Relaxed structures from a DFT study of a vacancy of Si in SiC (F-43m)

They can include metastable forms and reference structures, such as a clean host or a free molecule. Learned potentials proposed many of the starting structures, and made any amorphous part.

A periodic cell (C128Si127), relaxed in HSE06:
255
Lattice="-8.6976 8.6976 8.6976 8.6976 -8.6976 8.6976 8.6976 8.6976 -8.6976" pbc="T T T"
C 7.61 7.611 -7.61
Si 8.694 6.525 -6.518
Si 6.522 8.697 -6.524
C 7.608 5.437 -5.434
C 5.435 7.61 -5.436
C 7.609 9.784 -5.436
Si 4.349 4.349 -4.349
Si 8.698 4.351 -4.349
Si 6.521 6.524 -4.348
Si 4.348 8.697 -4.349
Si 6.521 10.871 -4.349
C 3.262 3.262 -3.261
C 7.611 3.264 -3.263
C 11.959 3.261 -3.261
C 5.435 5.436 -3.261
C 9.785 5.437 -3.261
C 3.262 7.61 -3.261
C 7.609 7.611 -3.261
C 5.435 9.785 -3.261
Si 4.348 2.175 -2.174
Si 8.7 2.179 -2.176
Si 13.046 2.173 -2.174
Si 2.174 4.349 -2.174
Si 6.522 4.349 -2.175
Si 10.873 4.35 -2.175
Si 4.348 6.523 -2.174
Si 8.697 6.523 -2.174
Si 2.174 8.697 -2.175
Si 6.522 8.697 -2.174
Si 4.348 10.871 -2.174
C 3.258 1.095 -1.082
C 7.615 1.096 -1.088
C 1.085 3.264 -1.086
C 5.435 3.262 -1.087
C 9.786 3.264 -1.088
C 3.262 5.436 -1.087
C 7.609 5.436 -1.088
C 1.087 7.611 -1.088
C 5.435 7.61 -1.087
C 3.262 9.785 -1.087
C 7.611 9.782 -1.086
C 5.439 11.951 -1.082
C 3.156 14.014 -0.968
Si -0.001 0.003 0.003
Si 4.33 0.014 0.014
Si 8.694 -0.001 0
Si 2.171 2.18 0.004
Si 6.521 2.175 0.001
Si 10.87 2.173 -0.002
Si 15.22 2.174 0
Si 4.348 4.349 0.001
Si 8.696 4.348 -0.001
Si 13.045 4.348 0
Si -0.002 4.351 0.001
Si 2.175 6.524 -0.001
Si 6.521 6.523 -0.001
Si 0 8.698 -0.002
Si 4.349 8.697 0.001
Si 2.175 10.871 0.001
Si 6.526 10.866 0.004
Si 0.002 13.047 0
C 3.258 -1.082 1.095
C 7.615 -1.088 1.096
C 1.085 1.09 1.09
C 5.434 1.1 1.1
C 9.783 1.086 1.086
C 14.133 1.083 1.083
C 3.26 3.265 1.09
C 7.609 3.262 1.087
C 11.957 3.259 1.084
C 1.088 5.437 1.085
C 5.435 5.436 1.088
C 9.783 5.435 1.085
C 3.262 7.61 1.088
C 7.608 7.609 1.086
C 1.087 9.784 1.087
C 5.437 9.781 1.09
C 3.263 11.946 1.1
C -1.087 11.96 1.086
C 1.081 14.134 1.096
Si 4.348 -2.174 2.175
Si 8.7 -2.177 2.179
Si 13.046 -2.174 2.173
Si 2.171 0.004 2.181
Si 6.521 0.001 2.175
Si 10.87 -0.002 2.173
Si -0.003 2.176 2.176
Si 4.346 2.182 2.183
Si 8.695 2.173 2.173
Si 13.043 2.167 2.167
Si 6.522 4.349 2.175
Si 10.868 4.345 2.169
Si 2.172 4.351 2.176
Si 0.003 6.525 2.17
Si 4.348 6.523 2.176
Si 8.694 6.521 2.17
Si 2.174 8.697 2.175
Si 6.524 8.695 2.176
Si 0.001 10.874 2.173
Si 4.351 10.864 2.182
Si -2.174 13.049 2.173
Si 2.175 13.046 2.175
C 14.131 3.249 3.249
C 3.262 -3.262 3.262
C 7.611 -3.263 3.265
C 11.959 -3.262 3.261
C 1.085 -1.086 3.265
C 5.435 -1.087 3.262
C 9.786 -1.088 3.264
C 3.259 1.09 3.265
C 7.609 1.087 3.263
C 11.957 1.084 3.259
C 1.085 3.263 3.263
C 5.435 3.266 3.267
C 9.783 3.259 3.259
C -1.082 5.437 3.253
C 3.26 5.437 3.264
C 7.61 5.435 3.262
C 11.956 5.431 3.254
C 1.086 7.611 3.261
C 5.437 7.609 3.264
C 9.779 7.61 3.253
C -1.087 9.787 3.259
C 3.261 9.78 3.266
C 1.087 11.959 3.263
C 5.437 11.956 3.265
Si 4.349 -4.35 4.349
Si 2.174 -2.174 4.349
Si 6.522 -2.175 4.349
Si 4.348 0.001 4.349
Si 8.696 -0.002 4.348
Si 6.522 2.175 4.349
Si 10.868 2.169 4.345
Si -0.004 4.35 4.35
Si 8.696 4.346 4.347
Si 13.028 4.335 4.335
Si -2.173 6.54 4.34
Si 10.869 6.507 4.34
Si -4.331 8.712 4.335
Si 0 8.7 4.347
Si -2.172 10.878 4.345
Si 2.174 10.871 4.349
Si 8.698 -4.349 4.351
Si 10.873 -2.175 4.35
Si -0.002 0.001 4.351
Si 2.172 2.176 4.351
Si 4.348 4.352 4.352
Si 2.172 6.524 4.35
Si 6.525 6.523 4.35
Si 4.349 8.695 4.352
C -3.157 5.317 5.317
C 7.608 -5.434 5.437
C 5.435 -3.261 5.436
C 9.785 -3.262 5.437
C 3.262 -1.087 5.436
C 7.609 -1.088 5.436
C 1.088 1.085 5.437
C 5.435 1.088 5.436
C 9.783 1.084 5.435
C -1.082 3.253 5.437
C 3.26 3.263 5.438
C 7.61 3.261 5.436
C 11.956 3.254 5.431
C 1.083 5.437 5.437
C 5.437 5.437 5.438
C 9.785 5.433 5.433
C -1.089 7.613 5.433
C 3.26 7.609 5.438
C 7.614 7.61 5.437
C -3.259 9.793 5.431
C 1.086 9.785 5.435
C 5.437 9.783 5.438
Si 8.694 -6.519 6.526
Si 6.521 -4.348 6.524
Si 4.348 -2.174 6.523
Si 8.697 -2.174 6.523
Si 2.175 -0.001 6.524
Si 6.521 -0.001 6.523
Si 0.003 2.17 6.526
Si 4.348 2.176 6.523
Si 8.694 2.17 6.521
Si -2.173 4.34 6.54
Si 2.172 4.35 6.524
Si 6.525 4.35 6.523
Si 10.869 4.34 6.507
Si -0.006 6.523 6.523
Si 4.348 6.523 6.523
Si 8.702 6.523 6.524
Si -6.526 8.707 6.54
Si -2.173 8.707 6.507
Si 2.172 8.697 6.523
Si 6.525 8.697 6.524
C 7.61 -7.61 7.611
C 5.435 -5.436 7.611
C 3.262 -3.261 7.61
C 7.609 -3.261 7.611
C 1.087 -1.088 7.611
C 5.435 -1.087 7.61
C 3.261 1.088 7.611
C 7.608 1.085 7.609
C 1.086 3.261 7.611
C 5.437 3.263 7.609
C 9.779 3.253 7.61
C -1.089 5.433 7.613
C 3.26 5.437 7.609
C 7.613 5.437 7.61
C -7.61 7.613 7.614
C 1.083 7.61 7.61
C 5.436 7.609 7.609
C 3.26 9.783 7.609
C -3.157 7.73 7.73
Si 2.174 -2.175 8.698
Si 6.522 -2.174 8.698
Si 0 -0.002 8.698
Si 4.349 0.001 8.697
Si 2.174 2.175 8.698
Si 6.524 2.176 8.695
Si -4.332 4.335 8.712
Si 0 4.346 8.7
Si 4.349 4.352 8.695
Si -6.526 6.54 8.707
Si -2.173 6.507 8.707
Si 2.172 6.523 8.697
Si 6.525 6.524 8.697
Si 4.348 8.695 8.695
C 7.609 -5.436 9.784
C 5.435 -3.262 9.785
C 3.262 -1.087 9.785
C 7.611 -1.086 9.782
C 1.087 1.087 9.784
C 5.437 1.09 9.781
C -1.087 3.259 9.788
C 3.262 3.266 9.78
C -3.259 5.431 9.793
C 1.086 5.435 9.785
C 5.437 5.437 9.783
C 3.26 7.609 9.783
Si 6.521 -4.35 10.871
Si 4.348 -2.174 10.871
Si 2.175 0.001 10.872
Si 6.526 0.004 10.866
Si 0.001 2.173 10.874
Si 4.351 2.182 10.864
Si -2.172 4.345 10.878
Si 2.174 4.349 10.872
C 3.263 1.1 11.947
C 5.439 -1.082 11.952
C -1.087 1.086 11.961
C 1.087 3.262 11.96
C 5.437 3.265 11.957
Si 0.002 -0.001 13.047
Si -2.174 2.173 13.049
Si 2.175 2.175 13.046
C 3.156 -0.968 14.015
C 1.081 1.096 14.135

A periodic cell (C128Si127, charge -1, net moment 3 μB), relaxed in HSE06:
255
Lattice="-8.6976 8.6976 8.6976 8.6976 -8.6976 8.6976 8.6976 8.6976 -8.6976" pbc="T T T"
Si 8.696 6.523 -6.524
Si 6.523 8.7 -6.524
C 7.609 5.435 -5.436
C 5.436 7.611 -5.436
C 9.782 7.609 -5.439
C 5.44 11.951 -5.428
Si 10.87 6.523 -4.35
Si 4.347 4.349 -4.348
Si 8.697 4.348 -4.349
Si 6.523 6.523 -4.348
Si 4.349 8.699 -4.349
Si 6.523 10.87 -4.346
C 3.261 3.263 -3.26
C 7.609 3.264 -3.258
C 5.435 5.437 -3.261
C 9.783 5.434 -3.263
C 3.263 7.612 -3.263
C 7.611 7.609 -3.261
C 5.437 9.782 -3.258
C 3.262 11.96 -3.262
Si 4.347 2.175 -2.174
Si 8.697 2.174 -2.175
Si 13.046 2.175 -2.174
Si 10.873 4.349 -2.174
Si 6.523 4.35 -2.173
Si 4.346 6.523 -2.173
Si 8.7 6.523 -2.173
Si 2.173 8.697 -2.174
Si 6.523 8.696 -2.173
Si 4.349 10.872 -2.175
Si 2.174 13.047 -2.175
C 3.264 1.084 -1.085
C 7.609 1.087 -1.087
C 1.095 3.254 -1.082
C 5.435 3.262 -1.086
C 9.783 3.26 -1.088
C 14.13 3.258 -1.09
C 3.26 5.437 -1.086
C 7.61 5.437 -1.086
C 11.955 5.433 -1.09
C 1.091 7.614 -1.09
C 5.435 7.61 -1.086
C 3.263 9.786 -1.088
C 1.088 11.961 -1.088
Si -0.001 0.003 0
Si 4.35 -0.001 0.001
Si 8.696 -0.001 0
Si 13.047 0.002 0
Si 2.176 2.172 0.001
Si 6.523 2.174 0
Si 10.87 2.172 0
Si 4.346 4.349 0
Si 8.7 4.349 0
Si 2.166 6.523 0
Si 6.523 6.523 0
Si 4.346 8.697 0
Si 2.176 10.874 0
Si -0.001 13.044 0
C 3.262 -1.088 1.088
C 7.609 -1.088 1.088
C 11.96 -1.087 1.087
C 16.307 -1.087 1.087
C 1.088 1.085 1.089
C 5.437 1.087 1.088
C 9.782 1.084 1.086
C 14.134 1.088 1.087
C -1.084 3.258 1.091
C 3.263 3.26 1.089
C 7.611 3.262 1.087
C 11.951 3.254 1.083
C 1.09 5.432 1.091
C 5.435 5.437 1.087
C 9.786 5.437 1.087
C 3.26 7.61 1.087
C 7.61 7.61 1.087
C 1.095 9.793 1.083
C 5.435 9.784 1.087
C -1.088 11.958 1.087
C 3.264 11.962 1.086
C 1.086 14.133 1.087
C -0.997 7.701 1.178
Si 4.349 -2.175 2.177
Si 8.697 -2.174 2.177
Si 13.047 -2.174 2.173
Si 2.174 0 2.176
Si 6.523 -0.001 2.177
Si 10.872 0.001 2.174
Si -0.001 2.175 2.174
Si 4.349 2.174 2.176
Si 8.698 2.175 2.174
Si 13.047 2.18 2.173
Si 2.173 4.349 2.174
Si 6.523 4.35 2.173
Si 10.877 4.35 2.173
Si -0.009 6.517 2.166
Si 4.346 6.523 2.174
Si 8.7 6.523 2.174
Si 2.168 8.696 2.173
Si 6.523 8.696 2.173
Si -0.002 10.866 2.173
Si 4.347 10.872 2.174
Si -2.175 13.044 2.174
Si 2.174 13.045 2.174
C 7.609 -3.261 3.263
C 11.962 -3.26 3.259
C 5.436 -1.088 3.263
C 9.786 -1.086 3.26
C -1.086 1.085 3.263
C 3.262 1.086 3.262
C 7.612 1.089 3.26
C 11.96 1.088 3.261
C 1.088 3.26 3.264
C 5.437 3.265 3.259
C 9.785 3.263 3.261
C -1.084 5.433 3.266
C 3.263 5.435 3.263
C 7.611 5.437 3.261
C 11.951 5.44 3.27
C -3.266 7.614 3.266
C 1.095 7.606 3.27
C 5.435 7.609 3.261
C -1.092 9.793 3.27
C 3.261 9.784 3.261
C 7.608 9.782 3.259
C -3.264 11.961 3.263
C 1.086 11.959 3.261
C 5.434 11.958 3.26
C 3.26 14.132 3.26
Si 10.874 -2.174 4.347
Si 0.001 0 4.349
Si 6.523 2.176 4.347
Si 10.872 2.175 4.348
Si -0.001 4.349 4.348
Si 4.349 4.348 4.349
Si 8.698 4.349 4.349
Si -2.175 6.523 4.342
Si 6.523 6.523 4.349
Si -4.349 8.697 4.348
Si -0.002 8.696 4.343
Si 4.347 8.697 4.349
Si 2.173 10.871 4.348
Si 6.522 10.87 4.347
Si 4.349 -4.349 4.35
Si 8.696 -4.348 4.355
Si 6.523 -2.175 4.357
Si 4.35 -0.001 4.355
Si 8.697 0 4.35
Si 2.175 2.174 4.35
Si 2.176 6.523 4.351
Si 10.87 6.524 4.351
Si -2.175 10.874 4.351
C 5.432 -3.265 5.433
C 9.792 -3.257 5.429
C 3.253 -1.092 5.429
C 7.614 -1.084 5.433
C 1.087 1.086 5.437
C 5.44 1.095 5.429
C 9.786 1.089 5.435
C -1.086 3.26 5.438
C 3.262 3.261 5.437
C 7.612 3.264 5.435
C -3.262 5.437 5.435
C 1.088 5.435 5.438
C 5.437 5.436 5.437
C 9.781 5.438 5.439
C -5.438 7.612 5.438
C -1.088 7.61 5.435
C 3.264 7.609 5.439
C 7.609 7.611 5.437
C -3.264 9.786 5.438
C 1.086 9.784 5.436
C 5.434 9.783 5.435
C 3.26 11.958 5.435
Si 8.696 -6.517 6.525
Si 6.517 -4.34 6.532
Si 10.866 -4.348 6.525
Si 4.357 -2.181 6.532
Si 8.689 -2.169 6.532
Si 2.18 -0.001 6.525
Si 6.529 -0.009 6.532
Si 0.001 2.174 6.524
Si 4.35 2.169 6.525
Si 8.697 2.173 6.524
Si -2.175 4.349 6.521
Si 2.174 4.348 6.524
Si 6.523 4.346 6.524
Si -4.349 6.523 6.521
Si -0.001 6.523 6.521
Si 4.35 6.523 6.525
Si 8.696 6.524 6.525
Si -6.524 8.699 6.524
Si -2.175 8.697 6.521
Si 2.174 8.697 6.523
Si 6.523 8.7 6.524
C 7.7 -3.352 7.52
C 5.345 -0.997 7.52
C 7.609 -7.609 7.611
C 1.088 -1.088 7.612
C -1.087 1.086 7.612
C 3.253 1.095 7.615
C 7.613 1.091 7.607
C -3.261 3.262 7.61
C 1.084 3.264 7.612
C 5.436 3.26 7.611
C -5.436 5.437 7.61
C -1.088 5.437 7.611
C 3.262 5.435 7.612
C 7.609 5.436 7.612
C -7.612 7.611 7.612
C -3.261 7.61 7.611
C 1.086 7.61 7.61
C 5.436 7.611 7.612
C 3.26 9.783 7.609
Si 6.523 -6.516 8.698
Si 4.357 -4.34 8.692
Si 8.689 -4.34 8.704
Si 2.181 -2.174 8.698
Si 0.002 -0.001 8.698
Si 4.357 -0.008 8.704
Si 8.689 -0.009 8.692
Si -2.175 2.174 8.698
Si 2.172 2.176 8.699
Si 6.523 2.167 8.698
Si 4.349 4.346 8.698
Si -4.348 4.35 8.698
Si -0.002 4.35 8.698
Si -6.524 6.523 8.698
Si -2.175 6.523 8.698
Si 2.174 6.523 8.698
Si 6.523 6.523 8.698
C 3.257 -1.084 9.789
C 1.085 1.089 9.787
C 5.432 1.091 9.789
C -1.089 3.262 9.786
C 3.26 3.263 9.787
C -3.261 5.437 9.786
C 1.086 5.437 9.786
C 5.436 5.436 9.784
C 5.345 -3.352 9.876
Si 6.529 -4.34 10.864
Si 4.357 -2.168 10.864
Si 2.175 0 10.872
Si 6.517 -0.009 10.864
Si -0.001 2.174 10.874
Si 4.349 2.173 10.872
Si -2.175 4.349 10.875
Si 2.174 4.349 10.873
C 1.085 -1.086 11.961
C 3.259 1.089 11.961
C 1.086 3.262 11.96
Si 4.35 -4.348 13.041
Si -0.001 0.001 13.047
Si 2.173 2.175 13.048
C 1.086 1.088 14.135
C -1.092 3.254 14.126

A periodic cell (C128Si127), relaxed in DD-r2SCAN (15.3% exact exchange):
255
Lattice="-8.6887 8.6887 8.6887 8.6887 -8.6887 8.6887 8.6887 8.6887 -8.6887" pbc="T T T"
C 7.601 7.603 -7.602
Si 8.684 6.519 -6.512
C 7.6 5.432 -5.428
C 5.429 7.603 -5.43
C 7.601 9.774 -5.43
Si 4.344 4.345 -4.344
Si 8.688 4.346 -4.344
Si 6.514 6.517 -4.343
Si 6.514 10.86 -4.345
C 3.258 3.258 -3.258
C 7.603 3.261 -3.259
C 11.946 3.258 -3.258
C 5.429 5.431 -3.258
C 9.774 5.431 -3.258
C 3.258 7.602 -3.258
C 7.601 7.603 -3.257
C 5.429 9.775 -3.258
Si 4.343 2.173 -2.172
Si 8.691 2.176 -2.174
Si 13.032 2.171 -2.172
Si 2.171 4.345 -2.171
Si 6.515 4.345 -2.172
Si 10.861 4.345 -2.172
Si 4.343 6.516 -2.172
Si 8.687 6.516 -2.172
Si 2.171 8.688 -2.172
Si 6.515 8.688 -2.171
Si 4.343 10.86 -2.172
C 3.254 1.094 -1.08
C 7.607 1.094 -1.086
C 1.084 3.261 -1.084
C 5.429 3.258 -1.086
C 9.775 3.26 -1.087
C 14.117 3.258 -1.086
C 3.258 5.431 -1.086
C 7.601 5.43 -1.086
C 1.086 7.603 -1.086
C 5.429 7.602 -1.086
C 3.258 9.775 -1.086
C 7.603 9.772 -1.084
C 5.433 11.939 -1.08
C 3.152 14.001 -0.967
Si -0.002 0.003 0.003
Si 4.325 0.013 0.014
Si 8.685 -0.001 0
Si 2.168 2.178 0.005
Si 6.514 2.173 0.001
Si 10.858 2.171 -0.002
Si 15.203 2.172 0
Si -0.002 4.346 0.001
Si 4.343 4.345 0.001
Si 8.687 4.344 -0.001
Si 13.031 4.344 0
Si 2.172 6.517 0
Si 6.514 6.516 0
Si 0 8.689 -0.001
Si 4.344 8.688 0.001
Si 8.688 8.687 0.001
Si 2.172 10.86 0.001
Si 6.519 10.855 0.005
Si 0.002 13.034 0
C 3.254 -1.081 1.094
C 7.607 -1.087 1.095
C 1.084 1.089 1.089
C 5.427 1.098 1.099
C 9.772 1.085 1.085
C 14.117 1.082 1.082
C 3.256 3.262 1.089
C 7.601 3.259 1.086
C 11.944 3.255 1.083
C 1.086 5.432 1.085
C 5.429 5.43 1.087
C 9.772 5.429 1.084
C 3.258 7.603 1.087
C 7.6 7.601 1.085
C 1.086 9.774 1.086
C 5.431 9.771 1.089
C -1.086 11.948 1.085
C 3.259 11.935 1.099
C 1.08 14.12 1.095
Si 4.343 -2.172 2.173
Si 8.691 -2.174 2.177
Si 13.032 -2.172 2.172
Si 2.168 0.004 2.178
Si 6.514 0.001 2.173
Si 10.858 -0.002 2.171
Si 15.203 0 2.172
Si -0.003 2.174 2.174
Si 4.341 2.18 2.18
Si 8.686 2.17 2.171
Si 13.029 2.165 2.165
Si 2.17 4.347 2.174
Si 6.515 4.345 2.173
Si 10.856 4.34 2.167
Si 0.002 6.519 2.168
Si 4.343 6.517 2.174
Si 8.684 6.514 2.168
Si 2.172 8.688 2.173
Si 6.517 8.686 2.174
Si 0.001 10.863 2.171
Si 4.346 10.853 2.18
Si -2.172 13.035 2.171
Si 2.172 13.032 2.173
C 14.116 3.246 3.246
C 3.258 -3.258 3.259
C 7.603 -3.26 3.261
C 11.946 -3.258 3.258
C 1.084 -1.085 3.261
C 5.429 -1.086 3.259
C 9.775 -1.087 3.26
C 3.256 1.089 3.262
C 7.601 1.086 3.259
C 11.944 1.083 3.256
C 1.084 3.259 3.26
C 5.429 3.263 3.263
C 9.772 3.256 3.256
C -1.082 5.431 3.251
C 3.256 5.432 3.26
C 7.601 5.43 3.258
C 11.942 5.425 3.251
C 1.085 7.603 3.258
C 5.43 7.601 3.26
C 9.768 7.602 3.251
C -1.086 9.777 3.256
C 3.258 9.77 3.263
C 1.086 11.947 3.259
C 5.431 11.944 3.262
Si 4.344 -4.345 4.345
Si 8.688 -4.345 4.346
Si 2.171 -2.172 4.345
Si 6.515 -2.173 4.345
Si 10.861 -2.173 4.346
Si -0.002 0 4.346
Si 4.343 0.001 4.345
Si 8.687 -0.002 4.344
Si 13.031 0 4.344
Si 2.17 2.174 4.347
Si 6.515 2.173 4.345
Si 10.856 2.166 4.341
Si -0.004 4.345 4.345
Si 4.343 4.347 4.347
Si 8.686 4.342 4.342
Si 13.014 4.331 4.331
Si -2.171 6.533 4.336
Si 2.169 6.517 4.346
Si 6.517 6.516 4.346
Si 10.857 6.5 4.336
Si -4.327 8.702 4.331
Si 0 8.691 4.342
Si 4.344 8.686 4.348
Si -2.17 10.867 4.341
Si 2.172 10.86 4.345
C -3.154 5.312 5.312
C 7.6 -5.429 5.432
C 5.429 -3.258 5.431
C 9.774 -3.258 5.432
C 3.258 -1.086 5.431
C 7.601 -1.087 5.431
C 1.086 1.084 5.432
C 5.429 1.086 5.431
C 9.772 1.083 5.43
C -1.082 3.25 5.432
C 3.256 3.26 5.432
C 7.601 3.258 5.43
C 11.942 3.251 5.425
C 1.082 5.431 5.432
C 5.43 5.432 5.432
C 9.774 5.427 5.428
C -1.088 7.606 5.428
C 3.256 7.601 5.432
C 7.605 7.602 5.432
C -3.256 9.782 5.425
C 1.085 9.775 5.43
C 5.43 9.773 5.432
Si 8.684 -6.512 6.519
Si 6.514 -4.343 6.517
Si 4.343 -2.172 6.517
Si 8.687 -2.172 6.517
Si 2.172 -0.001 6.517
Si 6.514 -0.001 6.516
Si 0.002 2.168 6.519
Si 4.343 2.173 6.517
Si 8.684 2.168 6.515
Si -2.171 4.336 6.534
Si 2.169 4.345 6.517
Si 6.517 4.345 6.517
Si 10.857 4.336 6.5
Si -0.006 6.516 6.517
Si 4.343 6.516 6.517
Si 8.693 6.516 6.517
Si -6.52 8.697 6.534
Si -2.171 8.697 6.5
Si 2.169 8.688 6.517
Si 6.517 8.688 6.517
C 7.601 -7.602 7.604
C 3.258 -3.258 7.603
C 7.601 -3.258 7.603
C 1.086 -1.087 7.603
C 5.429 -1.086 7.603
C 3.258 1.086 7.603
C 7.6 1.084 7.602
C 1.085 3.258 7.604
C 5.43 3.26 7.602
C 9.768 3.25 7.602
C -1.088 5.427 7.606
C 3.256 5.432 7.602
C 7.605 5.431 7.602
C -7.603 7.606 7.606
C 1.081 7.602 7.602
C 5.43 7.601 7.602
C 3.256 9.773 7.602
C -3.154 7.721 7.722
Si 2.171 -2.173 8.689
Si 6.515 -2.172 8.689
Si 4.344 0.001 8.689
Si 2.172 2.173 8.689
Si 6.517 2.174 8.687
Si -4.327 4.331 8.703
Si 0 4.342 8.692
Si 4.344 4.347 8.686
Si -6.52 6.533 8.698
Si -2.171 6.5 8.698
Si 2.169 6.516 8.688
Si 6.517 6.517 8.688
Si 4.343 8.686 8.686
C 7.601 -5.43 9.774
C 5.429 -3.258 9.775
C 3.258 -1.086 9.775
C 7.603 -1.085 9.772
C 1.086 1.086 9.774
C 5.431 1.089 9.772
C -1.086 3.256 9.778
C 3.258 3.263 9.771
C -3.256 5.425 9.783
C 1.085 5.43 9.776
C 5.43 5.432 9.773
C 3.256 7.601 9.773
Si 6.514 -4.345 10.861
Si 4.343 -2.172 10.861
Si 2.172 0.001 10.861
Si 6.519 0.004 10.856
Si 0.001 2.17 10.863
Si 4.346 2.18 10.854
Si -2.17 4.34 10.867
Si 2.172 4.345 10.861
C 5.433 -1.081 11.94
C -1.086 1.085 11.949
C 3.259 1.098 11.935
C 1.085 3.259 11.948
C 5.431 3.262 11.945
Si 0.002 -0.001 13.034
Si -2.172 2.17 13.036
Si 2.172 2.173 13.033
C 3.152 -0.967 14.001
C 1.08 1.094 14.12
